Relaxed structures from a DFT study of Ru(CH3)Cl(CO)3 adsorbed on Ru(0001)

They can include metastable forms and reference structures, such as a clean host or a free molecule. Learned potentials proposed many of the starting structures, and made any amorphous part.

A slab (C4ClH3O3Ru65), relaxed in rev-vdW-DF2 with the first 32 atoms held:
76
Lattice="10.8425 0 0 -5.4212 9.3898 0 0 0 25" pbc="T T F"
Ru 0 1.565 6
Ru 2.711 1.565 6
Ru 5.421 1.565 6
Ru 8.132 1.565 6
Ru -1.355 3.912 6
Ru 1.355 3.912 6
Ru 4.066 3.912 6
Ru 6.777 3.912 6
Ru -2.711 6.26 6
Ru 0 6.26 6
Ru 2.711 6.26 6
Ru 5.421 6.26 6
Ru -4.066 8.607 6
Ru -1.355 8.607 6
Ru 1.355 8.607 6
Ru 4.066 8.607 6
Ru 1.355 0.783 8.138
Ru 4.066 0.783 8.138
Ru 6.777 0.783 8.138
Ru 9.487 0.783 8.138
Ru 0 3.13 8.138
Ru 2.711 3.13 8.138
Ru 5.421 3.13 8.138
Ru 8.132 3.13 8.138
Ru -1.355 5.477 8.138
Ru 1.355 5.477 8.138
Ru 4.066 5.477 8.138
Ru 6.777 5.477 8.138
Ru -2.711 7.825 8.138
Ru 0 7.825 8.138
Ru 2.711 7.825 8.138
Ru 5.421 7.825 8.138
Ru 2.712 6.238 10.242
Ru 1.351 8.617 10.218
Ru 4.093 8.612 10.248
Ru 0.011 1.555 10.274
Ru 2.721 1.571 10.282
Ru 5.437 1.559 10.278
Ru 8.127 1.563 10.286
Ru -1.352 3.91 10.283
Ru 1.359 3.907 10.267
Ru 4.073 3.901 10.278
Ru 6.782 3.909 10.269
Ru -2.707 6.258 10.272
Ru -0.003 6.255 10.272
Ru 5.422 6.26 10.279
Ru -4.066 8.604 10.277
Ru -1.337 8.607 10.265
Ru 1.38 0.801 12.332
Ru 4.045 0.805 12.326
Ru -0.004 3.109 12.328
Ru 2.716 3.111 12.326
Ru 5.415 3.148 12.334
Ru 8.148 3.148 12.336
Ru -1.38 5.46 12.325
Ru 4.076 5.46 12.328
Ru 6.776 5.489 12.335
Ru -2.736 7.838 12.332
Ru 2.714 7.82 12.277
Ru 6.767 0.788 12.44
Ru 9.504 0.842 12.398
Ru 1.373 5.492 12.364
Ru -0.019 7.829 12.383
Ru 5.43 7.817 12.427
C 4.022 8.585 13.724
C -0.432 8.059 14.518
Ru 1.47 8.399 14.525
C 6.634 0.949 14.63
Cl 1.838 5.891 14.697
O 3.685 8.643 14.919
O -1.46 7.931 15.09
O 6.471 1.899 15.305
C 1.242 8.426 16.649
H 1.042 7.402 16.988
H 2.218 8.775 17.012
H 0.443 9.098 16.979

A slab (C4ClH3O3Ru65), relaxed in rev-vdW-DF2 with the first 32 atoms held:
76
Lattice="10.8425 0 0 -5.4212 9.3898 0 0 0 25" pbc="T T F"
Ru 0 1.565 6
Ru 2.711 1.565 6
Ru 5.421 1.565 6
Ru 8.132 1.565 6
Ru -1.355 3.912 6
Ru 1.355 3.912 6
Ru 4.066 3.912 6
Ru 6.777 3.912 6
Ru -2.711 6.26 6
Ru 0 6.26 6
Ru 2.711 6.26 6
Ru 5.421 6.26 6
Ru -4.066 8.607 6
Ru -1.355 8.607 6
Ru 1.355 8.607 6
Ru 4.066 8.607 6
Ru 1.355 0.783 8.138
Ru 4.066 0.783 8.138
Ru 6.777 0.783 8.138
Ru 9.487 0.783 8.138
Ru 0 3.13 8.138
Ru 2.711 3.13 8.138
Ru 5.421 3.13 8.138
Ru 8.132 3.13 8.138
Ru -1.355 5.477 8.138
Ru 1.355 5.477 8.138
Ru 4.066 5.477 8.138
Ru 6.777 5.477 8.138
Ru -2.711 7.825 8.138
Ru 0 7.825 8.138
Ru 2.711 7.825 8.138
Ru 5.421 7.825 8.138
Ru 2.725 6.274 10.227
Ru -4.053 8.611 10.245
Ru 0.004 1.555 10.277
Ru 2.709 1.557 10.277
Ru 5.427 1.567 10.278
Ru 8.139 1.561 10.273
Ru -1.347 3.91 10.264
Ru 1.35 3.914 10.277
Ru 4.064 3.906 10.254
Ru 6.78 3.906 10.277
Ru 0.014 6.248 10.269
Ru -2.713 6.254 10.283
Ru 5.434 6.255 10.259
Ru -1.349 8.605 10.281
Ru 1.366 8.595 10.272
Ru 4.066 8.612 10.26
Ru 1.359 0.787 12.33
Ru 4.066 0.753 12.321
Ru 6.777 0.779 12.323
Ru 9.474 0.797 12.331
Ru -0.018 3.09 12.328
Ru 2.707 3.112 12.346
Ru 5.43 3.123 12.34
Ru 8.138 3.122 12.322
Ru -1.385 5.488 12.33
Ru 4.061 5.461 12.344
Ru 6.801 5.458 12.322
Ru -2.695 7.828 12.324
Ru -0.028 7.842 12.32
Ru 2.698 7.842 12.346
Ru 1.315 5.471 12.435
Ru 5.442 7.832 12.451
C 5.085 7.414 14.22
Cl 3.85 3.967 14.415
C 0.85 5.387 14.404
Ru 2.671 6.23 14.625
C 1.87 7.848 15.047
O -0.068 5.057 15.087
O 4.763 7.084 15.319
O 1.373 8.794 15.502
C 2.366 5.835 16.698
H 2.454 4.746 16.815
H 1.391 6.163 17.073
H 3.18 6.349 17.228

A slab (C4ClH3O3Ru65), relaxed in rev-vdW-DF2 with the first 32 atoms held:
76
Lattice="10.8425 0 0 -5.4212 9.3898 0 0 0 25" pbc="T T F"
Ru 0 1.565 6
Ru 2.711 1.565 6
Ru 5.421 1.565 6
Ru 8.132 1.565 6
Ru -1.355 3.912 6
Ru 1.355 3.912 6
Ru 4.066 3.912 6
Ru 6.777 3.912 6
Ru -2.711 6.26 6
Ru 0 6.26 6
Ru 2.711 6.26 6
Ru 5.421 6.26 6
Ru -4.066 8.607 6
Ru -1.355 8.607 6
Ru 1.355 8.607 6
Ru 4.066 8.607 6
Ru 1.355 0.783 8.138
Ru 4.066 0.783 8.138
Ru 6.777 0.783 8.138
Ru 9.487 0.783 8.138
Ru 0 3.13 8.138
Ru 2.711 3.13 8.138
Ru 5.421 3.13 8.138
Ru 8.132 3.13 8.138
Ru -1.355 5.477 8.138
Ru 1.355 5.477 8.138
Ru 4.066 5.477 8.138
Ru 6.777 5.477 8.138
Ru -2.711 7.825 8.138
Ru 0 7.825 8.138
Ru 2.711 7.825 8.138
Ru 5.421 7.825 8.138
Ru 1.357 3.89 10.242
Ru -0.004 6.27 10.217
Ru 2.738 6.264 10.249
Ru 0.004 1.559 10.267
Ru 2.718 1.554 10.278
Ru 5.426 1.561 10.269
Ru 8.134 1.562 10.283
Ru -1.359 3.907 10.272
Ru 4.066 3.913 10.279
Ru 6.78 3.911 10.272
Ru -2.693 6.26 10.265
Ru 5.42 6.256 10.278
Ru -4.056 8.613 10.282
Ru -1.34 8.601 10.278
Ru 1.35 8.605 10.285
Ru 4.076 8.597 10.274
Ru 1.361 0.764 12.326
Ru 4.059 0.8 12.334
Ru 6.792 0.8 12.335
Ru 9.482 0.761 12.328
Ru 2.72 3.112 12.327
Ru 5.42 3.141 12.335
Ru 8.106 3.112 12.325
Ru 1.358 5.472 12.278
Ru 6.751 5.49 12.333
Ru -2.733 7.847 12.326
Ru 5.446 7.843 12.332
Ru 0.017 3.143 12.363
Ru -1.375 5.481 12.383
Ru 4.073 5.469 12.427
Ru -0.011 7.829 12.439
Ru 2.726 7.883 12.398
C 2.664 6.235 13.726
C -1.797 5.705 14.505
Ru 0.108 6.048 14.525
C -0.154 7.986 14.633
Cl 0.473 3.541 14.699
O 2.328 6.292 14.921
O -2.824 5.577 15.079
O -0.324 8.937 15.304
C -0.131 6.07 16.646
H -0.324 5.044 16.985
H 0.839 6.427 17.014
H -0.939 6.733 16.973

A slab (C4ClH3O3Ru65), relaxed in rev-vdW-DF2 with the first 32 atoms held:
76
Lattice="10.8425 0 0 -5.4212 9.3898 0 0 0 25" pbc="T T F"
Ru 0 1.565 6
Ru 2.711 1.565 6
Ru 5.421 1.565 6
Ru 8.132 1.565 6
Ru -1.355 3.912 6
Ru 1.355 3.912 6
Ru 4.066 3.912 6
Ru 6.777 3.912 6
Ru -2.711 6.26 6
Ru 0 6.26 6
Ru 2.711 6.26 6
Ru 5.421 6.26 6
Ru -4.066 8.607 6
Ru -1.355 8.607 6
Ru 1.355 8.607 6
Ru 4.066 8.607 6
Ru 1.355 0.783 8.138
Ru 4.066 0.783 8.138
Ru 6.777 0.783 8.138
Ru 9.487 0.783 8.138
Ru 0 3.13 8.138
Ru 2.711 3.13 8.138
Ru 5.421 3.13 8.138
Ru 8.132 3.13 8.138
Ru -1.355 5.477 8.138
Ru 1.355 5.477 8.138
Ru 4.066 5.477 8.138
Ru 6.777 5.477 8.138
Ru -2.711 7.825 8.138
Ru 0 7.825 8.138
Ru 2.711 7.825 8.138
Ru 5.421 7.825 8.138
Ru 6.78 3.89 10.247
Ru -2.689 6.256 10.219
Ru 5.412 6.268 10.239
Ru 0.009 1.563 10.281
Ru 2.718 1.562 10.273
Ru 5.426 1.568 10.275
Ru 8.128 1.559 10.274
Ru -1.344 3.92 10.291
Ru 1.364 3.909 10.269
Ru 4.079 3.908 10.279
Ru 0.001 6.251 10.277
Ru 2.71 6.26 10.279
Ru -4.057 8.612 10.273
Ru -1.351 8.595 10.265
Ru 1.367 8.593 10.282
Ru 4.072 8.604 10.267
Ru 6.786 0.749 12.33
Ru 1.358 0.813 12.326
Ru 4.092 0.799 12.335
Ru 9.477 0.796 12.325
Ru 0.01 3.107 12.335
Ru 2.725 3.123 12.337
Ru 1.377 5.474 12.334
Ru 4.052 5.471 12.328
Ru 6.774 5.476 12.279
Ru 0.037 7.831 12.325
Ru 2.698 7.831 12.329
Ru 5.414 3.127 12.427
Ru 8.176 3.084 12.397
Ru -1.335 5.487 12.437
Ru -2.688 7.838 12.38
Ru 5.43 7.802 12.365
C 6.791 3.961 13.724
Ru -2.942 6.264 14.528
C -2.282 8.075 14.532
C -1.134 5.512 14.633
Cl 5.546 7.193 14.696
O 7.001 4.227 14.92
O -1.883 9.033 15.099
O -0.235 5.17 15.309
C -2.81 6.448 16.653
H -3.03 5.435 17.014
H -1.818 6.773 16.984
H -3.574 7.159 16.989

A slab (C4ClH3O3Ru65), relaxed in rev-vdW-DF2 with the first 32 atoms held:
76
Lattice="10.8425 0 0 -5.4212 9.3898 0 0 0 25" pbc="T T F"
Ru 0 1.565 6
Ru 2.711 1.565 6
Ru 5.421 1.565 6
Ru 8.132 1.565 6
Ru -1.355 3.912 6
Ru 1.355 3.912 6
Ru 4.066 3.912 6
Ru 6.777 3.912 6
Ru -2.711 6.26 6
Ru 0 6.26 6
Ru 2.711 6.26 6
Ru 5.421 6.26 6
Ru -4.066 8.607 6
Ru -1.355 8.607 6
Ru 1.355 8.607 6
Ru 4.066 8.607 6
Ru 1.355 0.783 8.138
Ru 4.066 0.783 8.138
Ru 6.777 0.783 8.138
Ru 9.487 0.783 8.138
Ru 0 3.13 8.138
Ru 2.711 3.13 8.138
Ru 5.421 3.13 8.138
Ru 8.132 3.13 8.138
Ru -1.355 5.477 8.138
Ru 1.355 5.477 8.138
Ru 4.066 5.477 8.138
Ru 6.777 5.477 8.138
Ru -2.711 7.825 8.138
Ru 0 7.825 8.138
Ru 2.711 7.825 8.138
Ru 5.421 7.825 8.138
Ru -2.708 6.245 10.25
Ru -4.072 8.616 10.244
Ru -1.334 8.601 10.225
Ru 0.009 1.559 10.274
Ru 2.714 1.567 10.262
Ru 5.424 1.551 10.268
Ru 8.149 1.551 10.285
Ru -1.361 3.907 10.28
Ru 1.366 3.909 10.279
Ru 4.074 3.908 10.278
Ru 6.783 3.91 10.257
Ru 0.01 6.26 10.288
Ru 2.718 6.262 10.27
Ru 5.435 6.255 10.273
Ru 1.362 8.602 10.291
Ru 4.064 8.61 10.275
Ru 9.496 0.78 12.329
Ru -0.01 3.143 12.325
Ru 8.158 3.117 12.321
Ru 2.733 3.152 12.328
Ru 5.425 3.167 12.316
Ru 1.366 5.445 12.333
Ru 4.082 5.483 12.334
Ru -2.717 7.823 12.297
Ru 2.746 7.814 12.332
Ru 5.4 7.82 12.321
Ru 1.381 0.762 12.377
Ru 4.087 0.789 12.395
Ru 6.813 0.818 12.373
Ru -1.323 5.43 12.391
Ru 6.767 5.466 12.422
Ru 0.031 7.779 12.412
C -2.762 6.32 13.741
C 5.119 0.678 14.198
O 6.188 1.173 14.544
Ru -1.483 8.571 14.519
C 0.167 7.517 14.602
Cl 1.736 0.366 14.741
O -2.558 6.559 14.937
O 0.969 6.971 15.265
C -1.243 8.795 16.625
H -0.208 9.027 16.899
H 3.502 0.2 16.962
H -1.541 7.824 17.045
